Relaxed structures from a DFT study of S on O's site in ZrO2 (P21/c)

They can include metastable forms and reference structures, such as a clean host or a free molecule. Learned potentials proposed many of the starting structures, and made any amorphous part.

A periodic cell (O95SZr48, charge +5, net moment 1 μB), relaxed in HSE06:
144
Lattice="-4.2917 -10.4497 -5.2508 4.2917 -10.4497 5.2508 -11.1685 5.2249 5.2802" pbc="T T T"
Zr -3.383 -10.23 -3.744
O -4.912 -9.149 -2.722
O -4.459 -11.827 -2.549
O -4.514 -6.538 -2.508
Zr -8.066 -7.775 -2.339
O -2.449 -14.576 -2.037
O -7.761 -9.692 -1.788
O -2.638 -9.588 -1.805
O -2.657 -4.369 -1.832
Zr -6.039 -10.674 -1.545
Zr -6.014 -5.356 -1.509
Zr -3.893 -13.261 -1.108
O -1.957 -12.29 -1.141
Zr -3.844 -8.064 -1.101
O -7.237 -12.209 -0.794
O -2.113 -6.986 -0.814
O -2.163 -17.351 -0.712
O -7.203 -6.877 -0.741
S -9.521 -8.027 -0.182
O -0.237 -19.65 -0.105
O -5.399 -14.386 -0.108
O -0.227 -14.421 -0.091
O -5.446 -9.159 -0.098
O -0.201 -9.13 -0.097
O -10.485 -4.061 -0.064
O -0.274 -4.004 -0.148
O -5.38 -3.945 -0.103
O -10.579 -9.106 -0.029
O -4.893 -11.724 0.079
O -10.227 -6.714 0.143
O -4.902 -6.476 0.15
O -2.997 -13.96 0.662
O -3.08 -8.724 0.783
O -13.38 -3.453 0.845
O -8.211 -3.525 0.822
O -3.043 -3.495 0.801
O -8.598 -8.429 0.973
Zr -1.297 -18.113 1.132
Zr -1.289 -12.853 1.089
Zr -6.52 -12.799 1.075
Zr -1.367 -7.632 1.098
Zr -6.41 -7.539 1.136
Zr -11.648 -2.388 1.114
Zr -6.509 -2.43 1.114
Zr -1.333 -2.405 1.09
Zr 0.9 -15.462 1.517
Zr -4.253 -15.371 1.465
Zr -4.253 -10.225 1.516
Zr 0.913 -10.217 1.55
Zr 0.879 -5.084 1.492
Zr -4.219 -4.977 1.546
Zr -4.288 0.06 1.477
Zr -9.403 -5.007 1.638
O -2.525 -11.355 1.738
Zr -9.457 -10.391 1.697
O -12.796 -5.995 1.714
O -7.666 -11.246 1.789
O -2.525 -6.116 1.848
O -2.492 -0.887 1.784
O -2.666 -16.614 1.904
O -7.706 -6.116 1.862
O -7.7 -0.899 1.879
Zr -12.408 -7.867 2.229
O -5.71 1.37 2.398
O -5.862 -14.291 2.525
O -0.68 -14.313 2.502
O -5.853 -9.078 2.506
O -0.664 -9.094 2.493
O -5.81 -3.884 2.53
O -0.613 -3.915 2.527
O -5.349 -16.878 2.625
O -10.966 -3.858 2.558
O -5.361 -11.788 2.729
O -10.944 -9.208 2.657
O -5.362 -6.554 2.745
O -0.179 -6.558 2.738
O -5.364 -1.356 2.74
O -10.502 -11.831 2.786
O -0.202 -11.789 2.753
O -10.506 -1.33 2.762
O -10.597 -6.599 2.87
O -3.479 -14.712 3.366
O -3.496 -9.558 3.376
O -8.638 -4.312 3.436
O -3.482 -4.324 3.443
O -8.562 1.06 3.391
O -8.642 -14.926 3.54
O -8.62 -9.595 3.485
O 1.661 -9.544 3.486
Zr -6.806 -15.716 3.605
Zr -1.779 -10.67 3.688
Zr -1.788 -5.459 3.726
Zr -12.137 -0.275 3.725
Zr -6.927 -0.206 3.666
Zr -12.064 -10.756 3.825
Zr -6.888 -10.665 3.755
Zr -6.904 -5.426 3.755
Zr -12.034 -5.281 3.791
Zr 0.497 -13.273 4.144
Zr -4.692 -8.075 4.148
Zr -10.019 2.298 4.125
Zr -9.802 -13.322 4.212
Zr -4.643 -13.245 4.191
Zr -9.777 -8.054 4.228
Zr 0.433 -8.045 4.152
Zr -9.814 -2.779 4.185
Zr -4.675 -2.843 4.179
O -8.058 -12.247 4.409
O 2.221 -12.198 4.439
O -2.982 -12.145 4.482
O -8.106 -6.928 4.49
O -3.011 -6.921 4.486
O -8.126 -1.642 4.488
O -1.075 -9.229 5.074
O -6.25 -9.185 5.157
O -6.243 -3.94 5.157
O -0.658 -6.491 5.342
O -0.652 -11.779 5.352
O -10.902 -11.734 5.379
O -5.781 -11.727 5.387
O -10.981 -6.451 5.442
O -5.782 -6.485 5.392
O -10.955 -1.281 5.385
O -5.803 -1.219 5.389
O -10.897 3.916 5.362
O -3.901 -8.799 5.986
O -9.117 1.759 5.964
O -9.081 -8.692 6.111
O -9.048 -3.495 6.066
O -3.913 -3.526 6.122
O 1.107 -8.64 6.235
Zr -2.258 -7.648 6.322
Zr -7.364 -7.599 6.374
Zr -7.364 -2.415 6.359
Zr -5.123 -10.228 6.783
Zr -5.127 -5.046 6.817
O -8.538 -11.337 7.063
O -8.532 -6.08 7.113
O -8.549 -0.914 7.155
O -3.495 -6.293 7.289
O -6.702 -9.138 7.784
O -6.631 -3.901 7.794
O -6.226 -6.612 8.025
Zr -7.793 -5.44 9.007

A periodic cell (O95SZr48, charge +6), relaxed in HSE06:
144
Lattice="-4.2917 -10.4497 -5.2508 4.2917 -10.4497 5.2508 -11.1685 5.2249 5.2802" pbc="T T T"
Zr -3.378 -10.23 -3.709
O -4.964 -9.124 -2.768
O -4.501 -11.816 -2.518
O -4.511 -6.594 -2.515
O -2.588 -14.795 -1.861
O -7.769 -9.542 -1.89
O -2.639 -9.566 -1.833
Zr -6.072 -10.681 -1.545
Zr -6.173 -5.518 -1.504
Zr -3.789 -13.3 -1.091
Zr -9.012 -8.094 -1.097
Zr -3.843 -8.082 -1.083
O -2.113 -17.463 -0.837
O -2.048 -12.225 -0.796
O -7.26 -12.139 -0.781
O -7.323 -6.969 -0.757
O -12.486 -6.916 -0.793
O -2.139 -6.843 -0.82
O -0.274 -4.009 -0.152
O -0.16 -19.577 -0.108
O -5.349 -14.424 -0.116
O -10.582 -9.181 -0.099
O -5.383 -9.21 -0.148
O -0.265 -9.178 -0.12
O -10.576 -3.933 -0.115
O -5.554 -4.028 -0.038
O -4.898 -11.748 0.095
O -10.131 -6.501 0.107
O -4.954 -6.523 0.095
O -3.098 -3.556 0.653
O -2.973 -14.036 0.77
O -8.225 -8.785 0.783
O -3.047 -8.726 0.765
O -13.358 -3.45 0.848
O -8.264 -3.522 0.811
Zr -1.437 -18.13 1.091
Zr -1.341 -12.862 1.099
Zr -6.468 -12.829 1.094
Zr -6.52 -7.656 1.098
Zr -11.693 -7.629 1.078
Zr -1.368 -7.589 1.086
Zr -11.617 -2.411 1.1
Zr -1.344 -2.451 1.197
Zr -6.596 -2.432 1.19
Zr -4.269 -15.476 1.518
Zr -4.244 -10.26 1.469
Zr -9.413 -10.24 1.55
Zr 0.755 -10.206 1.477
Zr -9.425 -5.033 1.514
Zr -4.259 -5.046 1.544
Zr 0.919 -5.037 1.519
Zr 0.75 -15.706 1.554
Zr -4.29 0.191 1.555
O -2.566 -16.637 1.848
O -2.522 -11.362 1.794
O -2.549 -6.126 1.834
O -2.572 -0.982 1.795
O -7.71 -11.359 1.875
O -7.749 -6.213 1.911
O -12.878 -6.13 1.852
O -7.706 -0.909 1.879
O -5.821 -14.341 2.502
O -10.995 -9.103 2.536
O -5.786 -9.128 2.459
O -0.649 -9.108 2.49
O -10.968 -3.919 2.524
O -5.839 -3.916 2.549
O -0.644 -3.895 2.503
O -5.847 1.318 2.516
O -0.644 -14.423 2.601
O -5.369 -17.037 2.739
O -5.344 -11.798 2.721
O -10.548 -6.573 2.722
O -5.363 -6.578 2.707
O -0.211 -6.576 2.722
O -10.516 -1.407 2.744
O -10.507 -11.78 2.78
O -0.272 -11.83 2.764
O -5.392 -1.356 2.78
O 1.867 -14.351 3.279
O 1.741 -9.7 3.291
O -3.511 -14.799 3.412
O -8.631 -14.745 3.425
O -3.466 -9.579 3.366
O -8.627 -4.371 3.406
O -3.458 -4.3 3.379
O -8.683 0.877 3.439
O -8.617 -9.476 3.497
Zr -6.915 -15.898 3.723
Zr -12.09 -10.706 3.709
Zr -6.898 -10.658 3.68
Zr -1.831 -10.688 3.729
Zr -12.113 -5.44 3.73
Zr -6.906 -5.419 3.693
Zr -1.756 -5.444 3.725
Zr -11.931 -0.34 3.762
Zr -6.947 -0.224 3.774
Zr -4.568 -8.051 4.035
Zr -9.862 -7.967 4.033
Zr -4.7 -13.291 4.135
Zr 0.449 -8.078 4.135
Zr -9.737 -13.213 4.174
Zr -9.807 -2.917 4.168
Zr -4.664 -2.821 4.157
Zr -9.836 2.391 4.15
Zr 0.059 -13.295 4.281
O 2.004 -12.176 4.316
O -2.907 -6.965 4.43
O -2.966 -12.208 4.469
O -8.116 -12.1 4.517
O -8.147 -1.751 4.491
O -8.134 -6.956 4.688
O -6.19 -9.14 5.044
O -1.096 -9.227 5.126
O -6.234 -3.952 5.162
O -11.037 -9.141 5.297
O -5.624 -6.431 5.274
O -0.707 -11.781 5.416
O -11.026 -11.735 5.393
O -5.784 -11.697 5.356
O -10.913 -6.481 5.383
O -0.6 -6.546 5.357
O -10.91 -1.321 5.378
O -5.813 -1.265 5.402
O -11.099 3.962 5.352
O 1.261 -8.855 5.947
O -3.936 -8.71 6.019
O -9.021 -3.695 6.032
O -3.878 -3.48 6.029
O -9.126 1.724 6.025
Zr -6.924 -7.62 6.169
Zr -7.354 -2.408 6.334
Zr -2.193 -7.631 6.355
Zr -5.044 -10.257 6.738
Zr -5.021 -4.94 6.771
O -8.577 -11.195 7.11
O -3.389 -6.118 7.078
O -8.555 -0.935 7.114
O -8.799 -7.183 7.24
O -6.628 -9.151 7.642
O -6.669 -3.85 7.791
O -6.274 -6.459 7.884
S -8.444 -7.846 8.574
Zr -7.62 -5.16 9.039

A periodic cell (O95SZr48, charge +4), relaxed in HSE06:
144
Lattice="-4.2917 -10.4497 -5.2508 4.2917 -10.4497 5.2508 -11.1685 5.2249 5.2802" pbc="T T T"
Zr -3.356 -10.216 -3.699
O -4.938 -9.092 -2.761
O -4.491 -11.797 -2.509
O -4.483 -6.534 -2.513
O -2.611 -14.775 -1.852
O -7.74 -9.53 -1.89
O -2.602 -9.52 -1.843
Zr -6.053 -10.673 -1.546
Zr -6.11 -5.479 -1.521
Zr -3.804 -13.279 -1.092
Zr -8.98 -8.076 -1.09
Zr -3.82 -8.037 -1.102
O -2.094 -17.438 -0.822
O -2.093 -12.169 -0.765
O -7.263 -12.134 -0.784
O -12.463 -6.9 -0.752
O -7.304 -6.916 -0.755
O -2.146 -6.802 -0.769
O -5.373 -9.181 -0.155
O -0.168 -19.578 -0.098
O -5.366 -14.414 -0.118
O -0.185 -14.405 -0.11
O -10.541 -9.177 -0.089
O -0.279 -9.153 -0.117
O -10.551 -3.952 -0.11
O -5.482 -3.974 -0.082
O -0.215 -3.966 -0.144
O -4.926 -11.724 0.108
O -10.107 -6.508 0.148
O -4.948 -6.489 0.115
O -3.067 -3.504 0.667
O -3.032 -13.988 0.785
O -8.182 -8.786 0.755
O -3.048 -8.705 0.763
O -8.222 -3.553 0.798
O -13.323 -3.51 0.805
Zr -1.371 -18.075 1.105
Zr -6.485 -12.83 1.102
Zr -1.386 -12.837 1.131
Zr -11.648 -7.624 1.135
Zr -6.508 -7.624 1.105
Zr -1.388 -7.539 1.09
Zr -1.309 -2.455 1.127
Zr -11.625 -2.402 1.129
Zr -6.563 -2.427 1.181
Zr 0.863 -15.555 1.463
Zr -4.264 -15.456 1.532
Zr -4.263 -10.216 1.479
Zr 0.683 -10.134 1.498
Zr -4.261 -5 1.541
Zr 0.926 -5.016 1.527
Zr -4.249 0.213 1.547
Zr -9.398 -10.216 1.552
Zr -9.41 -5.032 1.552
O -2.522 -0.938 1.741
O -2.555 -16.607 1.847
O -2.581 -11.34 1.828
O -7.713 -11.373 1.882
O -12.854 -6.14 1.889
O -2.561 -6.096 1.858
O -7.692 -0.935 1.911
O -7.747 -6.223 1.952
O -5.822 -14.335 2.509
O -10.965 -9.113 2.541
O -5.809 -9.1 2.482
O -0.679 -9.033 2.513
O -10.954 -3.909 2.538
O -5.824 -3.895 2.541
O -0.656 -3.868 2.49
O -5.811 1.333 2.526
O -0.608 -14.341 2.557
S 2.131 -13.037 2.679
O -5.357 -11.788 2.742
O -5.353 -6.546 2.737
O -0.21 -6.535 2.745
O -5.372 -17.016 2.759
O -10.509 -11.788 2.776
O -0.356 -11.706 2.811
O -10.52 -6.581 2.814
O -10.471 -1.389 2.771
O -5.357 -1.343 2.784
O 1.914 -14.506 3.288
O 1.724 -9.734 3.293
O -8.645 -14.766 3.413
O -3.474 -14.757 3.397
O -8.583 -9.452 3.425
O -3.487 -9.511 3.361
O -8.596 -4.311 3.405
O -3.456 -4.279 3.382
O -8.6 0.904 3.446
Zr -6.925 -15.898 3.746
Zr -12.081 -10.669 3.732
Zr -6.9 -10.669 3.702
Zr -1.764 -5.428 3.737
Zr -1.879 -10.645 3.769
Zr -12.094 -5.452 3.752
Zr -6.919 -5.44 3.756
Zr -11.927 -0.301 3.752
Zr -6.906 -0.228 3.787
O 2.256 -12.288 4.149
Zr -4.615 -8.018 4.099
Zr -4.698 -13.295 4.154
Zr -9.754 -13.231 4.17
Zr 0.168 -13.214 4.247
Zr -9.83 -8.047 4.197
Zr 0.467 -8.044 4.162
Zr -9.794 -2.89 4.182
Zr -4.666 -2.823 4.168
Zr -9.798 2.378 4.174
O -2.999 -12.157 4.512
O -8.123 -12.102 4.518
O -2.935 -6.923 4.472
O -8.13 -1.732 4.516
O -8.198 -6.777 4.769
O -6.185 -9.172 5.098
O -1.076 -9.2 5.142
O -6.234 -3.965 5.169
O -5.704 -6.509 5.339
O -0.685 -11.756 5.425
O -10.962 -11.723 5.391
O -5.782 -11.714 5.386
O -0.599 -6.534 5.373
O -10.917 -1.292 5.394
O -5.799 -1.272 5.413
O -11.017 3.981 5.389
O -10.942 -6.485 5.483
O -3.88 -8.763 6.018
O 1.284 -8.804 5.965
O -3.886 -3.522 6.036
O -9.071 1.716 6.044
O -8.988 -8.832 6.069
O -9.047 -3.654 6.056
Zr -7.118 -7.761 6.241
Zr -2.192 -7.625 6.374
Zr -7.356 -2.396 6.369
Zr -5.027 -10.264 6.779
Zr -5.071 -4.99 6.773
O -3.428 -6.16 7.116
O -8.559 -0.923 7.112
O -8.566 -11.367 7.174
O -6.576 -9.165 7.754
O -6.688 -3.882 7.8
O -6.408 -6.512 7.914
Zr -7.638 -5.237 9.084

A periodic cell (O95SZr48, charge +3, net moment 1 μB), relaxed in HSE06:
144
Lattice="-4.2917 -10.4497 -5.2508 4.2917 -10.4497 5.2508 -11.1685 5.2249 5.2802" pbc="T T T"
Zr -3.363 -10.226 -3.697
O -4.94 -9.098 -2.743
O -4.484 -11.797 -2.512
O -4.509 -6.562 -2.498
O -7.752 -9.533 -1.859
O -2.595 -14.779 -1.841
O -2.628 -9.575 -1.813
O -2.672 -4.438 -1.758
Zr -6.057 -10.674 -1.537
Zr -6.105 -5.453 -1.494
Zr -3.804 -13.287 -1.105
Zr -8.971 -8.074 -1.083
Zr -3.828 -8.065 -1.079
O -2.099 -17.423 -0.806
O -2.07 -12.193 -0.789
O -7.256 -12.145 -0.775
O -2.092 -6.961 -0.82
O -12.432 -6.931 -0.776
O -7.289 -6.922 -0.746
O -0.2 -19.623 -0.092
O -5.369 -14.41 -0.117
O -0.088 -14.415 -0.09
O -10.535 -9.18 -0.092
O -5.388 -9.19 -0.126
O -0.267 -9.163 -0.117
O -5.41 -3.972 -0.094
O -10.542 -3.945 -0.101
O -0.23 -3.948 -0.148
O -4.912 -11.729 0.111
O -10.097 -6.495 0.147
O -4.934 -6.501 0.124
O -3.032 -13.992 0.781
O -8.203 -8.758 0.805
O -3.065 -8.712 0.798
O -13.353 -3.48 0.843
O -8.195 -3.548 0.793
O -3.059 -3.473 0.782
Zr -1.384 -18.088 1.112
Zr -6.471 -12.824 1.109
Zr -1.386 -12.841 1.127
Zr -11.648 -7.622 1.111
Zr -6.498 -7.625 1.117
Zr -1.375 -7.563 1.088
Zr -11.626 -2.391 1.126
Zr -6.498 -2.42 1.137
Zr -1.323 -2.411 1.101
Zr -4.257 -15.463 1.532
Zr -4.259 -10.233 1.502
Zr 0.718 -10.136 1.502
Zr -9.395 -5.006 1.544
Zr -4.248 -4.999 1.533
Zr 0.919 -5.017 1.525
Zr -4.252 0.198 1.538
Zr 0.821 -15.595 1.6
Zr -9.401 -10.225 1.56
O -2.573 -11.355 1.826
O -2.532 -6.083 1.823
O -2.516 -0.905 1.802
O -2.549 -16.6 1.856
O -7.695 -11.336 1.877
O -7.729 -6.19 1.93
O -12.829 -6.121 1.866
O -7.675 -0.931 1.887
O -5.815 -14.335 2.513
O -0.675 -14.326 2.528
O -10.957 -9.096 2.539
O -5.805 -9.108 2.501
O -0.679 -9.054 2.504
O -10.959 -3.898 2.536
O -5.814 -3.893 2.532
O -0.643 -3.873 2.493
O -5.813 1.329 2.52
O -5.355 -11.794 2.747
O -5.35 -6.56 2.738
O -0.198 -6.551 2.749
O -5.36 -17.025 2.764
O -10.503 -11.781 2.796
O -0.335 -11.722 2.794
O -10.506 -6.575 2.794
O -10.511 -1.362 2.763
O -5.348 -1.349 2.784
O 1.721 -9.656 3.292
O -8.639 -14.771 3.447
O -3.485 -14.77 3.414
O -3.48 -9.554 3.394
O -8.61 -4.307 3.413
O -3.473 -4.322 3.426
O -8.609 -9.48 3.519
O -8.612 0.881 3.452
Zr -6.913 -15.898 3.748
Zr -6.903 -10.674 3.721
Zr -12.096 -5.444 3.748
Zr -6.91 -5.419 3.736
Zr -1.751 -5.43 3.732
Zr -12.07 -10.673 3.76
Zr -1.828 -10.684 3.779
Zr -12.065 -0.233 3.755
Zr -6.906 -0.233 3.777
Zr -9.844 -8.001 4.138
Zr -4.587 -8.041 4.088
Zr -4.688 -13.293 4.161
Zr 0.397 -13.287 4.185
Zr -9.787 -13.244 4.192
Zr 0.478 -8.06 4.151
Zr -9.821 -2.849 4.17
Zr -4.659 -2.827 4.169
Zr -9.809 2.373 4.178
O 2.204 -12.139 4.341
O -2.905 -6.96 4.443
O -8.105 -12.152 4.484
O -2.994 -12.163 4.505
O -8.131 -1.727 4.512
O -8.118 -6.84 4.704
O -6.187 -9.166 5.109
O -1.08 -9.199 5.139
O -6.229 -3.951 5.168
O -5.639 -6.46 5.336
O -10.973 -11.752 5.424
O -0.648 -11.756 5.41
O -5.78 -11.709 5.384
O -10.923 -6.487 5.447
O -0.601 -6.523 5.379
O -10.938 -1.27 5.398
O -5.798 -1.266 5.421
O -10.941 3.968 5.39
O 1.269 -8.8 5.977
O -9.045 -3.637 6.044
O -9.066 1.709 6.047
O -3.914 -8.726 6.051
O -3.89 -3.479 6.064
O -9.024 -8.595 6.288
Zr -6.973 -7.674 6.258
Zr -2.187 -7.626 6.373
Zr -7.362 -2.401 6.378
Zr -5.039 -10.278 6.805
Zr -5.05 -4.948 6.799
O -8.535 -11.28 7.067
O -3.391 -6.119 7.1
O -8.551 -0.921 7.126
S -9.165 -7.51 7.494
O -6.596 -9.111 7.757
O -6.689 -3.881 7.804
O -6.312 -6.501 7.938
Zr -7.676 -5.325 9.103

A periodic cell (O95SZr48, charge +2), relaxed in HSE06:
144
Lattice="-4.2917 -10.4497 -5.2508 4.2917 -10.4497 5.2508 -11.1685 5.2249 5.2802" pbc="T T T"
Zr -3.363 -10.222 -3.691
O -4.945 -9.094 -2.737
O -4.492 -11.789 -2.505
O -4.502 -6.554 -2.506
O -2.602 -14.785 -1.842
O -2.633 -9.575 -1.811
O -7.757 -9.522 -1.843
O -2.69 -4.464 -1.753
Zr -6.066 -10.672 -1.516
Zr -6.082 -5.432 -1.5
Zr -3.816 -13.293 -1.108
Zr -8.966 -8.064 -1.083
Zr -3.826 -8.058 -1.083
O -2.098 -17.424 -0.802
O -2.107 -12.189 -0.801
O -7.27 -12.143 -0.752
O -2.08 -6.98 -0.829
O -12.425 -6.94 -0.779
O -7.277 -6.914 -0.755
O -0.202 -19.627 -0.088
O -5.383 -14.413 -0.113
O -0.128 -14.42 -0.114
O -10.53 -9.181 -0.098
O -5.389 -9.179 -0.117
O -0.257 -9.167 -0.124
O -5.382 -3.951 -0.114
O -10.543 -3.946 -0.1
O -0.235 -3.941 -0.15
O -4.927 -11.727 0.118
O -10.095 -6.492 0.139
O -4.927 -6.492 0.121
O -3.045 -13.992 0.777
O -8.205 -8.746 0.813
O -3.064 -8.714 0.797
O -13.358 -3.473 0.849
O -8.189 -3.547 0.783
O -3.04 -3.484 0.786
Zr -1.377 -18.078 1.115
Zr -6.479 -12.829 1.116
Zr -1.396 -12.841 1.116
Zr -11.647 -7.622 1.107
Zr -6.495 -7.615 1.114
Zr -1.362 -7.583 1.088
Zr -11.63 -2.387 1.128
Zr -6.482 -2.419 1.123
Zr -1.335 -2.375 1.114
Zr -4.259 -15.466 1.532
Zr -4.263 -10.228 1.507
Zr 0.749 -10.181 1.494
Zr -9.395 -5 1.539
Zr -4.236 -4.99 1.52
Zr 0.911 -5.015 1.524
Zr -4.251 0.201 1.542
Zr 0.833 -15.553 1.589
Zr -9.404 -10.226 1.556
O -2.593 -11.358 1.823
O -2.527 -6.094 1.82
O -2.548 -16.594 1.853
O -7.699 -11.336 1.875
O -7.718 -6.167 1.903
O -12.832 -6.122 1.861
O -7.675 -0.937 1.888
O -2.547 -0.918 1.883
O -5.817 -14.34 2.517
O -0.665 -14.32 2.503
O -10.962 -9.099 2.526
O -5.817 -9.106 2.507
O -0.67 -9.078 2.498
O -10.964 -3.897 2.531
O -5.804 -3.891 2.518
O -0.643 -3.881 2.5
O -5.811 1.33 2.515
O -5.349 -6.562 2.74
O -0.198 -6.567 2.749
O -5.359 -17.024 2.761
O -10.507 -11.784 2.794
O -5.363 -11.796 2.751
O -0.371 -11.742 2.799
O -10.506 -6.57 2.775
O -10.514 -1.366 2.764
O -5.35 -1.35 2.79
O 1.726 -9.642 3.294
O -3.477 -14.764 3.409
O -3.487 -9.546 3.393
O -8.611 -4.303 3.404
O -3.469 -4.321 3.424
O -8.61 0.88 3.45
O -8.642 -14.777 3.454
O -8.625 -9.505 3.515
Zr -6.916 -15.899 3.746
Zr -6.91 -10.677 3.725
Zr -12.097 -5.45 3.747
Zr -6.913 -5.427 3.732
Zr -1.751 -5.439 3.728
Zr -12.074 -10.674 3.761
Zr -1.827 -10.684 3.777
Zr -12.08 -0.222 3.753
Zr -6.908 -0.238 3.776
Zr 0.487 -8.08 4.14
Zr -9.845 -8.003 4.128
Zr -4.606 -8.044 4.099
Zr -4.686 -13.294 4.162
Zr 0.487 -13.264 4.161
Zr -9.796 -13.248 4.19
Zr -9.828 -2.851 4.169
Zr -4.661 -2.833 4.169
Zr -9.813 2.369 4.178
O -2.92 -6.957 4.448
O -8.104 -12.165 4.477
O -3.005 -12.152 4.507
O 2.163 -12.018 4.53
O -8.135 -1.728 4.513
O -8.102 -6.858 4.629
O -6.2 -9.18 5.116
O -1.08 -9.189 5.133
O -6.23 -3.955 5.161
O -10.966 -11.747 5.424
O -5.782 -11.716 5.387
O -0.654 -11.739 5.416
O -10.984 -6.481 5.39
O -5.661 -6.47 5.356
O -0.606 -6.52 5.377
O -10.94 -1.268 5.4
O -5.803 -1.27 5.423
O -10.911 3.965 5.404
O 1.274 -8.805 5.983
O -3.913 -8.735 6.049
O -9.039 -3.647 6.037
O -9.063 1.702 6.047
O -3.898 -3.489 6.07
O -9.098 -8.511 6.201
Zr -7.013 -7.688 6.285
Zr -2.188 -7.627 6.367
Zr -7.368 -2.406 6.38
Zr -5.041 -10.284 6.806
Zr -5.064 -4.96 6.803
O -8.522 -11.254 7.047
O -3.394 -6.123 7.102
O -8.559 -0.928 7.124
S -9.164 -7.336 7.394
O -6.594 -9.125 7.759
O -6.688 -3.884 7.802
O -6.301 -6.512 7.963
Zr -7.686 -5.351 9.126

A periodic cell (O95SZr48, charge +1, net moment 1 μB), relaxed in HSE06:
144
Lattice="-4.2917 -10.4497 -5.2508 4.2917 -10.4497 5.2508 -11.1685 5.2249 5.2802" pbc="T T T"
Zr -3.386 -10.225 -3.714
O -4.956 -9.091 -2.755
O -4.5 -11.785 -2.507
O -4.501 -6.551 -2.504
O -2.635 -14.788 -1.82
O -2.642 -9.562 -1.824
O -7.771 -9.548 -1.836
O -2.624 -4.336 -1.831
Zr -6.064 -10.668 -1.526
Zr -6.067 -5.445 -1.516
Zr -3.829 -13.279 -1.105
Zr -8.967 -8.057 -1.082
Zr -3.838 -8.053 -1.1
O -2.094 -17.417 -0.824
O -7.249 -12.16 -0.778
O -2.116 -12.187 -0.81
O -12.417 -6.947 -0.775
O -7.264 -6.936 -0.775
O -2.131 -6.93 -0.806
O -0.236 -19.631 -0.127
O -5.387 -14.412 -0.116
O -0.213 -14.408 -0.114
O -10.535 -9.174 -0.096
O -5.394 -9.183 -0.125
O -0.318 -9.154 -0.128
O -10.545 -3.967 -0.102
O -5.384 -3.955 -0.117
O -0.232 -3.929 -0.14
O -4.921 -11.721 0.125
O -10.086 -6.494 0.144
O -4.937 -6.488 0.125
O -3.067 -13.959 0.8
O -8.21 -8.73 0.82
O -3.084 -8.7 0.808
O -13.372 -3.499 0.82
O -8.208 -3.517 0.814
O -3.057 -3.478 0.774
Zr -1.346 -18.054 1.101
Zr -6.486 -12.851 1.107
Zr -1.37 -12.85 1.096
Zr -11.642 -7.617 1.121
Zr -6.499 -7.606 1.122
Zr -1.389 -7.55 1.089
Zr -11.643 -2.41 1.126
Zr -6.476 -2.422 1.108
Zr -1.337 -2.389 1.082
Zr -4.256 -15.462 1.534
Zr 0.911 -15.453 1.535
Zr -9.402 -10.233 1.546
Zr -4.252 -10.226 1.519
Zr 0.633 -10.128 1.493
Zr -4.261 -4.991 1.526
Zr 0.899 -4.99 1.524
Zr -4.246 0.216 1.528
Zr -9.4 -5.01 1.557
O -2.54 -16.574 1.832
O -7.69 -11.353 1.843
O -2.522 -11.326 1.824
O -2.542 -6.076 1.828
O -2.525 -0.887 1.808
O -12.839 -6.114 1.852
O -7.685 -6.105 1.867
O -7.65 -0.921 1.858
O -5.822 -14.345 2.519
O -0.657 -14.308 2.509
O -10.965 -9.105 2.537
O -5.814 -9.107 2.506
O -0.763 -9.03 2.544
O -10.976 -3.899 2.533
O -5.823 -3.893 2.52
O -0.666 -3.862 2.494
O -5.812 1.335 2.521
O -5.357 -11.811 2.75
O -0.206 -11.748 2.73
O -5.345 -6.558 2.746
O -0.201 -6.54 2.743
O -5.368 -17.024 2.761
O -10.524 -11.804 2.769
O -10.508 -6.584 2.781
O -10.505 -1.369 2.767
O -5.334 -1.351 2.759
O 1.644 -9.627 3.346
O -8.676 -14.812 3.433
O -3.486 -14.786 3.424
O -3.499 -9.59 3.431
O -3.479 -4.321 3.418
O -8.659 -9.602 3.467
O -8.65 -4.334 3.476
O -8.611 0.871 3.452
Zr -6.934 -15.901 3.738
Zr -6.921 -10.708 3.714
Zr -12.1 -5.455 3.733
Zr -1.764 -5.436 3.732
Zr -12.081 -0.224 3.746
Zr -12.084 -10.665 3.75
Zr -1.805 -10.682 3.76
Zr -6.919 -5.426 3.771
Zr -6.89 -0.225 3.758
Zr 0.481 -13.27 4.138
Zr -4.641 -8.044 4.127
Zr -9.821 -13.273 4.169
Zr -4.687 -13.304 4.167
Zr -9.851 -8.084 4.167
Zr 0.477 -8.059 4.151
Zr -9.838 -2.81 4.187
Zr -4.66 -2.83 4.164
Zr -9.816 2.374 4.178
O 2.214 -12.162 4.354
O -8.022 -7.122 4.368
O -2.927 -6.967 4.441
O -8.103 -12.199 4.463
O -2.974 -12.183 4.472
O -8.103 -1.739 4.465
O -6.196 -9.239 5.125
O -1.086 -9.196 5.147
O -6.192 -3.927 5.136
O -10.946 -11.72 5.402
O -5.782 -11.748 5.389
O -0.636 -11.732 5.373
O -5.682 -6.56 5.363
O -10.998 -6.471 5.392
O -0.622 -6.508 5.379
O -5.795 -1.256 5.398
O -10.984 -1.222 5.379
O -10.946 3.979 5.401
O 1.253 -8.747 6.013
O -3.907 -8.751 6.057
O -9.049 -8.687 6.116
O -3.899 -3.526 6.066
O -9.08 1.741 6.075
S -8.265 -5.667 6.18
O -9.265 -3.271 6.163
Zr -7.176 -7.86 6.315
Zr -2.202 -7.629 6.365
Zr -7.398 -2.367 6.377
Zr -5.035 -10.303 6.799
Zr -5.117 -5.017 6.772
O -8.539 -11.336 7.092
O -3.411 -6.136 7.095
O -8.517 -0.817 7.086
O -6.617 -9.194 7.781
O -6.703 -3.884 7.778
O -6.325 -6.627 8.014
Zr -7.754 -5.388 9.06
